Relaxed structures from a DFT study of the In vacancy at the perfect screw dislocation in InP (F-43m)

They can include metastable forms and reference structures, such as a clean host or a free molecule. Learned potentials proposed many of the starting structures, and made any amorphous part.

The defect in the dipole's cell (In287P288, charge +1, net moment 0.5 μB), relaxed in r2SCAN:
575
Lattice="22.1075 -20.4519 2.0873 21.4886 20.4519 -2.0897 0 0 16.707" pbc="T T T"
In 31.321 10.63 -1.036
P 14.393 9.73 -0.794
P 28.903 9.811 -0.81
In 14.388 7.173 -0.699
In 26.462 14.096 -0.651
P 26.497 6.423 -0.619
P 21.647 9.802 -0.575
In 16.801 10.597 -0.637
In 24.058 10.67 -0.624
P 16.797 13.154 -0.606
P 19.25 6.376 -0.541
In 21.658 7.245 -0.527
P 24.05 13.229 -0.55
In 19.203 14.023 -0.516
In 19.28 3.823 -0.377
P 19.18 16.577 -0.354
In 21.579 17.459 -0.334
In 17.101 0.406 -0.035
In 24.203 0.441 -0.047
In 42.364 0.417 0.022
P 21.494 20.005 -0.032
P 14.769 -0.533 0.053
P 29.388 -0.247 0.103
In 6.022 0.496 0.104
P 26.778 -3.772 0.43
In 14.694 -3.075 0.417
P 5.918 3.036 0.416
In 37.414 3.756 0.429
In 29.152 -2.754 0.522
P 35.009 2.859 0.584
P 12.343 -4.051 0.738
In 8.326 3.852 0.681
In 12.281 -6.57 0.815
P 8.329 6.42 0.789
P 31.619 -7.193 0.871
In 32.541 7.189 0.886
P 10.745 9.788 1.025
P 32.543 9.757 1.013
In 30.143 3.711 1.125
In 10.745 7.22 1.137
P 9.835 -7.261 1.175
In 34.004 -6.304 1.215
P 30.143 6.316 1.182
In 13.164 10.612 1.245
P 33.941 -3.692 1.289
In 27.696 10.681 1.303
P 13.229 2.892 1.385
P 15.613 6.341 1.424
P 27.695 13.247 1.401
P 11.15 -0.616 1.524
In 18.023 7.204 1.531
In 25.282 7.268 1.474
P 18.015 9.763 1.465
P 25.279 9.829 1.451
In 20.424 10.63 1.515
In 15.567 14.016 1.46
P 4.943 -3.794 1.635
In 36.392 -2.992 1.625
In 7.34 -2.882 1.557
P 27.724 2.99 1.608
In 15.626 3.782 1.59
P 22.873 6.401 1.568
P 20.414 13.188 1.57
In 22.821 14.058 1.557
P 20.494 2.964 1.743
In 22.895 3.844 1.724
P 22.788 16.612 1.736
P 36.188 -0.443 1.928
In 27.764 0.419 1.885
In 13.457 0.382 2.01
P 18.202 -0.466 2.121
P 25.374 -0.42 2.092
In 20.596 0.419 2.071
In 38.651 0.391 2.07
In 2.383 0.452 2.077
P 7.238 -0.359 2.17
P 20.808 -17.486 2.398
In 23.209 -16.6 2.409
P 23.102 -3.835 2.406
In 18.277 -3.017 2.394
P 15.878 -3.897 2.531
In 25.505 -2.958 2.46
P 38.646 2.928 2.488
In 4.718 3.876 2.522
P 23.183 -14.044 2.565
In 18.331 -13.258 2.601
In 25.589 -13.173 2.648
In 20.734 -9.823 2.618
P 20.725 -7.264 2.566
In 23.132 -6.39 2.578
P 15.921 -14.133 2.7
P 18.326 -10.698 2.667
P 25.588 -10.612 2.679
P 27.999 -7.173 2.738
In 15.885 -6.454 2.667
P 30.43 -3.738 2.733
In 11.034 -3.024 2.697
In 27.995 -9.734 2.824
P 9.553 3.126 2.842
In 33.824 3.75 2.785
In 13.477 -9.874 2.877
P 13.481 -7.316 2.918
In 30.416 -6.315 2.924
P 33.775 6.319 2.928
In 9.484 0.589 3.088
In 31.327 10.648 3.134
P 35.265 -7.277 3.281
In 8.624 -6.342 3.307
P 31.353 3.092 3.31
P 11.981 6.351 3.276
In 28.925 7.217 3.294
P 28.916 9.791 3.349
In 11.988 3.778 3.399
P 14.374 9.773 3.381
P 8.659 -3.766 3.51
In 32.803 -3.07 3.528
In 14.39 7.207 3.477
In 16.791 10.612 3.536
In 26.458 14.086 3.518
P 19.24 6.357 3.636
P 26.502 6.417 3.553
In 21.648 7.233 3.65
P 21.642 9.791 3.601
In 24.052 10.66 3.551
P 16.779 13.173 3.562
P 24.047 13.219 3.624
P 37.66 -3.877 3.675
P 16.851 2.921 3.727
In 26.515 3.862 3.689
In 19.191 14.034 3.66
In 3.702 -2.957 3.769
In 40.066 -3.012 3.824
P 24.113 2.999 3.83
In 19.26 3.799 3.804
P 19.159 16.591 3.822
In 21.564 17.469 3.847
P 39.981 -0.462 4.088
In 16.895 0.383 4.147
In 42.379 0.418 4.149
In 24.187 0.456 4.15
In 31.047 0.746 4.056
P 21.46 20.017 4.15
P 3.536 -0.421 4.156
P 21.809 -0.444 4.172
P 28.867 -0.428 4.162
In 35.271 0.408 4.21
In 5.907 0.453 4.244
P 14.456 -0.488 4.256
P 24.426 -17.453 4.479
In 19.569 -16.651 4.506
P 19.492 -3.874 4.491
In 21.889 -2.991 4.473
P 26.729 -3.794 4.61
In 14.628 -3.035 4.592
P 5.943 3.016 4.595
In 37.437 3.784 4.63
P 19.551 -14.093 4.674
P 26.801 -14.02 4.742
In 21.959 -13.214 4.659
P 21.951 -10.655 4.709
P 17.109 -7.305 4.74
P 24.351 -7.224 4.688
In 19.513 -6.429 4.651
In 29.148 -2.953 4.748
In 14.705 -13.291 4.822
In 17.113 -9.862 4.769
In 24.361 -9.784 4.754
In 26.758 -6.352 4.794
P 32.989 -0.657 4.818
P 35.033 2.901 4.828
In 29.208 -13.168 4.932
P 14.707 -10.737 4.921
P 29.205 -10.612 4.928
P 12.189 -3.785 4.887
In 8.325 3.964 4.904
In 12.225 -6.38 4.983
P 8.314 6.498 4.98
P 31.629 -7.246 5.052
In 32.56 7.205 5.066
In 31.625 -9.806 5.163
P 10.747 9.793 5.209
P 32.546 9.769 5.183
In 10.751 7.23 5.314
P 9.828 -7.234 5.353
In 34.079 -6.568 5.403
P 30.13 6.428 5.398
P 34.14 -4.045 5.488
In 30.09 3.89 5.509
In 13.169 10.595 5.471
In 27.689 10.668 5.459
P 13.213 2.83 5.598
P 15.603 6.323 5.595
In 25.282 7.262 5.65
P 18.01 9.759 5.634
P 25.275 9.82 5.624
P 27.68 13.23 5.573
In 7.362 -2.929 5.708
P 22.873 6.4 5.743
In 18.015 7.197 5.705
In 20.422 10.63 5.688
P 20.414 13.191 5.739
In 15.577 13.992 5.662
In 22.824 14.063 5.729
P 4.95 -3.81 5.805
In 36.498 -3.072 5.802
P 27.701 3.022 5.809
In 15.613 3.755 5.778
P 20.497 2.964 5.917
In 22.897 3.846 5.906
P 22.798 16.621 5.903
In 9.46 0.551 6.043
P 18.196 -0.478 6.219
P 36.565 -0.53 6.163
In 20.58 0.417 6.214
In 27.716 0.49 6.236
P 7.12 -0.42 6.297
P 25.348 -0.413 6.287
In 38.902 0.402 6.255
In 2.367 0.451 6.286
In 13.358 0.346 6.444
P 20.803 -17.49 6.566
In 23.203 -16.609 6.578
P 23.099 -3.834 6.594
In 18.262 -3.024 6.552
P 23.181 -14.053 6.739
P 15.866 -3.909 6.662
In 25.5 -2.953 6.66
P 38.689 2.928 6.663
In 4.714 3.874 6.672
In 18.335 -13.248 6.78
In 25.588 -13.18 6.826
In 20.735 -9.82 6.799
P 20.724 -7.262 6.75
In 15.884 -6.464 6.826
In 23.13 -6.39 6.761
P 15.925 -14.114 6.892
P 18.326 -10.69 6.852
P 25.578 -10.623 6.855
P 27.981 -7.211 6.909
P 30.413 -3.823 6.911
In 13.477 -9.868 7.013
In 27.99 -9.77 6.997
P 13.472 -7.311 7.014
P 9.542 2.987 6.972
In 33.734 3.772 7.01
In 30.4 -6.383 7.097
In 11.04 -3.132 7.129
P 32.982 -0.664 7.055
P 33.768 6.338 7.118
In 31.323 10.637 7.315
In 8.604 -6.363 7.495
In 32.85 -3.182 7.485
P 31.337 2.937 7.523
P 11.966 6.344 7.451
In 28.891 7.29 7.506
P 28.898 9.839 7.533
P 35.271 -7.3 7.561
P 11.152 -0.615 7.613
In 11.939 3.777 7.552
P 14.39 9.73 7.57
P 8.61 -3.803 7.722
P 26.491 6.425 7.738
In 14.388 7.172 7.658
In 16.8 10.593 7.718
In 24.06 10.668 7.727
In 26.463 14.093 7.695
P 19.252 6.376 7.812
In 21.661 7.244 7.829
P 21.648 9.802 7.777
P 16.795 13.15 7.751
P 24.049 13.228 7.801
In 19.201 14.023 7.84
P 37.668 -3.906 7.912
In 3.715 -2.943 7.937
P 16.888 2.936 7.91
In 26.504 3.872 7.915
In 40.066 -3.024 8.026
P 24.103 2.999 8.017
In 19.285 3.822 7.983
P 19.178 16.578 8.006
In 21.578 17.46 8.023
In 35.188 0.347 8.152
P 3.617 -0.403 8.333
P 28.908 -0.418 8.333
In 17.109 0.408 8.326
In 24.142 0.455 8.345
P 21.491 20.007 8.327
P 14.775 -0.53 8.41
P 40.001 -0.479 8.355
P 21.756 -0.437 8.355
In 42.382 0.418 8.368
In 6.019 0.494 8.457
In 21.868 -2.985 8.65
In 31.262 0.528 8.577
P 24.419 -17.451 8.655
In 19.595 -16.632 8.686
P 19.467 -3.865 8.665
P 19.563 -14.081 8.849
In 21.968 -13.21 8.834
In 19.5 -6.422 8.829
P 26.738 -3.805 8.786
In 14.697 -3.073 8.772
P 5.918 3.035 8.77
In 37.418 3.753 8.786
P 26.804 -14.02 8.92
P 21.957 -10.653 8.885
In 17.101 -9.852 8.949
In 24.364 -9.783 8.933
P 17.092 -7.292 8.92
P 24.354 -7.226 8.866
In 29.146 -2.926 8.904
In 14.696 -13.263 9.008
In 26.763 -6.36 8.97
P 35.017 2.83 8.959
In 8.325 3.85 9.036
In 29.205 -13.147 9.143
P 14.685 -10.699 9.099
P 29.21 -10.592 9.12
P 12.346 -4.047 9.091
P 8.328 6.418 9.145
P 31.629 -7.224 9.239
In 12.283 -6.566 9.169
In 32.556 7.227 9.255
In 31.637 -9.791 9.35
P 10.745 9.783 9.389
P 32.552 9.788 9.369
P 9.836 -7.255 9.526
In 10.744 7.216 9.496
In 34.031 -6.392 9.605
In 30.131 3.936 9.613
P 30.122 6.473 9.564
In 13.166 10.599 9.621
P 34.005 -3.804 9.71
P 13.23 2.893 9.74
In 27.693 10.693 9.657
P 15.614 6.342 9.78
In 25.285 7.272 9.84
P 18.016 9.763 9.821
P 25.28 9.832 9.805
P 27.696 13.256 9.752
In 15.575 14.001 9.829
In 7.339 -2.882 9.909
P 11.152 -0.614 9.876
In 15.627 3.782 9.945
P 22.876 6.402 9.926
In 18.025 7.204 9.885
In 20.426 10.63 9.868
P 20.414 13.188 9.925
In 22.822 14.059 9.91
P 4.942 -3.796 9.985
In 36.44 -3.04 9.99
P 27.748 3.011 9.981
P 20.502 2.966 10.104
In 22.904 3.846 10.102
P 22.787 16.613 10.092
P 36.291 -0.492 10.317
In 13.459 0.384 10.364
In 38.719 0.388 10.43
In 2.382 0.452 10.433
In 27.722 0.456 10.41
P 18.212 -0.461 10.487
P 7.235 -0.359 10.523
P 25.347 -0.413 10.458
In 20.608 0.423 10.458
P 20.813 -17.486 10.749
In 23.213 -16.599 10.762
P 23.094 -3.834 10.759
In 18.281 -3.013 10.753
In 25.495 -2.952 10.826
P 38.662 2.926 10.837
P 23.184 -14.044 10.918
P 20.723 -7.264 10.919
In 23.128 -6.388 10.933
P 15.882 -3.89 10.886
In 4.719 3.878 10.876
In 18.332 -13.258 10.955
In 25.59 -13.173 11.002
P 18.326 -10.698 11.021
P 25.588 -10.612 11.033
In 20.733 -9.823 10.972
In 15.891 -6.447 11.023
P 15.922 -14.135 11.055
P 27.999 -7.174 11.091
P 30.451 -3.748 11.083
In 11.036 -3.02 11.051
In 13.486 -9.857 11.232
In 27.994 -9.735 11.179
P 9.552 3.126 11.196
In 33.797 3.774 11.154
P 13.487 -7.302 11.272
In 30.418 -6.321 11.279
P 33.791 6.343 11.284
In 9.482 0.589 11.44
In 31.296 0.59 11.49
In 31.33 10.667 11.493
P 11.982 6.351 11.634
P 35.271 -7.293 11.688
In 8.626 -6.336 11.659
P 31.364 3.129 11.672
In 28.91 7.278 11.701
P 14.378 9.768 11.75
P 28.911 9.839 11.72
In 11.987 3.778 11.754
In 14.391 7.203 11.837
P 8.661 -3.761 11.862
In 32.832 -3.014 11.872
P 26.505 6.422 11.918
In 16.795 10.609 11.896
In 24.055 10.663 11.907
P 16.785 13.168 11.93
In 26.461 14.086 11.875
P 19.242 6.359 11.991
In 21.65 7.235 12.006
P 21.645 9.793 11.955
P 24.049 13.221 11.978
In 19.194 14.033 12.018
P 37.668 -3.896 12.061
In 3.702 -2.959 12.122
P 16.852 2.922 12.081
In 26.547 3.861 12.078
In 40.068 -3.017 12.192
P 24.138 2.999 12.198
In 19.261 3.802 12.161
P 19.16 16.589 12.188
In 21.563 17.469 12.206
P 39.987 -0.467 12.474
P 3.534 -0.422 12.513
P 29.07 -0.324 12.481
In 16.896 0.385 12.506
In 35.303 0.41 12.542
In 42.382 0.418 12.517
P 21.458 20.016 12.516
P 14.457 -0.484 12.611
P 21.859 -0.429 12.551
In 5.905 0.454 12.598
In 24.258 0.458 12.574
P 24.428 -17.452 12.833
P 19.504 -3.865 12.847
In 21.903 -2.979 12.836
In 19.58 -16.646 12.858
In 14.632 -3.031 12.947
P 5.943 3.018 12.949
P 19.558 -14.088 13.027
In 21.964 -13.208 13.013
P 24.359 -7.212 13.039
In 19.522 -6.42 13.007
P 26.74 -3.77 12.954
In 29.138 -2.854 13.04
P 33.005 -0.593 12.993
In 37.45 3.792 12.976
P 26.803 -14.017 13.097
P 21.957 -10.648 13.062
In 17.122 -9.852 13.124
In 24.365 -9.773 13.108
P 17.118 -7.296 13.095
In 26.766 -6.329 13.144
In 14.717 -13.276 13.178
P 12.191 -3.777 13.241
P 35.058 2.908 13.161
In 29.209 -13.162 13.286
P 14.718 -10.723 13.275
P 29.207 -10.605 13.283
In 12.229 -6.371 13.338
In 8.325 3.967 13.257
P 8.315 6.502 13.334
P 31.623 -7.228 13.414
In 32.554 7.219 13.417
In 31.624 -9.79 13.521
P 32.55 9.782 13.536
P 10.746 9.803 13.563
P 9.831 -7.218 13.708
In 10.752 7.238 13.668
In 34.059 -6.512 13.781
P 30.14 6.419 13.753
In 13.164 10.615 13.827
In 27.688 10.677 13.837
P 34.095 -3.985 13.885
In 30.167 3.854 13.856
P 27.679 13.237 13.937
P 13.211 2.829 13.951
P 15.606 6.319 13.95
In 25.282 7.267 14.009
P 18.015 9.757 13.99
P 25.274 9.825 13.982
In 20.425 10.63 14.042
In 15.571 14.007 14.02
In 7.364 -2.927 14.062
In 15.611 3.753 14.131
P 22.873 6.402 14.098
In 18.016 7.196 14.06
P 20.42 13.189 14.094
In 22.829 14.063 14.084
P 4.952 -3.809 14.159
In 36.469 -3.064 14.166
P 27.764 3.005 14.168
P 20.499 2.966 14.27
In 22.902 3.847 14.258
P 22.803 16.621 14.257
In 9.459 0.552 14.396
P 36.528 -0.529 14.542
P 18.205 -0.474 14.574
P 7.12 -0.42 14.65
In 20.592 0.418 14.572
In 38.868 0.4 14.631
In 2.366 0.452 14.645
P 25.556 -0.365 14.661
In 28.041 0.476 14.709
In 13.352 0.345 14.797
P 20.806 -17.488 14.921
In 23.206 -16.605 14.933
P 23.133 -3.811 14.947
In 18.268 -3.02 14.908
P 15.872 -3.905 15.017
In 25.536 -2.909 15.018
P 38.689 2.932 15.017
In 4.714 3.877 15.027
P 23.185 -14.048 15.093
In 18.346 -13.238 15.134
P 20.74 -7.248 15.104
In 23.149 -6.369 15.116
P 15.939 -14.105 15.243
In 25.591 -13.172 15.18
P 18.337 -10.68 15.206
P 25.584 -10.613 15.208
In 20.745 -9.808 15.153
In 15.889 -6.46 15.18
P 30.36 -3.76 15.231
P 32.725 -0.365 15.184
In 27.994 -9.751 15.35
P 27.986 -7.191 15.257
P 9.541 2.988 15.324
In 33.727 3.779 15.317
In 13.483 -9.861 15.366
P 13.476 -7.304 15.367
In 30.391 -6.318 15.444
In 11.039 -3.131 15.483
P 33.775 6.347 15.458
In 32.734 -2.916 15.765
P 31.415 2.772 15.767
P 11.967 6.345 15.802
P 35.264 -7.278 15.918
In 8.604 -6.36 15.853
In 11.938 3.778 15.904
In 28.915 7.252 15.866
P 11.148 -0.615 15.968
P 8.61 -3.801 16.077
In 26.516 3.865 16.227
P 37.648 -3.892 16.275
In 3.718 -2.943 16.291
P 16.884 2.935 16.261
In 40.049 -3.022 16.384
In 35.009 0.381 16.429
P 24.112 2.994 16.361
P 39.978 -0.478 16.725
P 3.622 -0.402 16.687
P 21.796 -0.431 16.697
P 24.419 -17.449 17.011
In 19.595 -16.631 17.04
P 19.48 -3.86 17.018
In 21.884 -2.98 16.998
P 19.567 -14.078 17.204
In 21.972 -13.204 17.188
P 21.964 -10.646 17.239
P 24.372 -7.21 17.219
In 19.507 -6.417 17.181
P 26.807 -14.015 17.274
In 17.106 -9.848 17.302
In 24.372 -9.77 17.286
P 17.098 -7.287 17.273
In 26.782 -6.328 17.321
In 14.703 -13.259 17.356
In 29.208 -13.138 17.495
P 14.689 -10.695 17.45
P 29.213 -10.581 17.47
In 31.637 -9.765 17.698
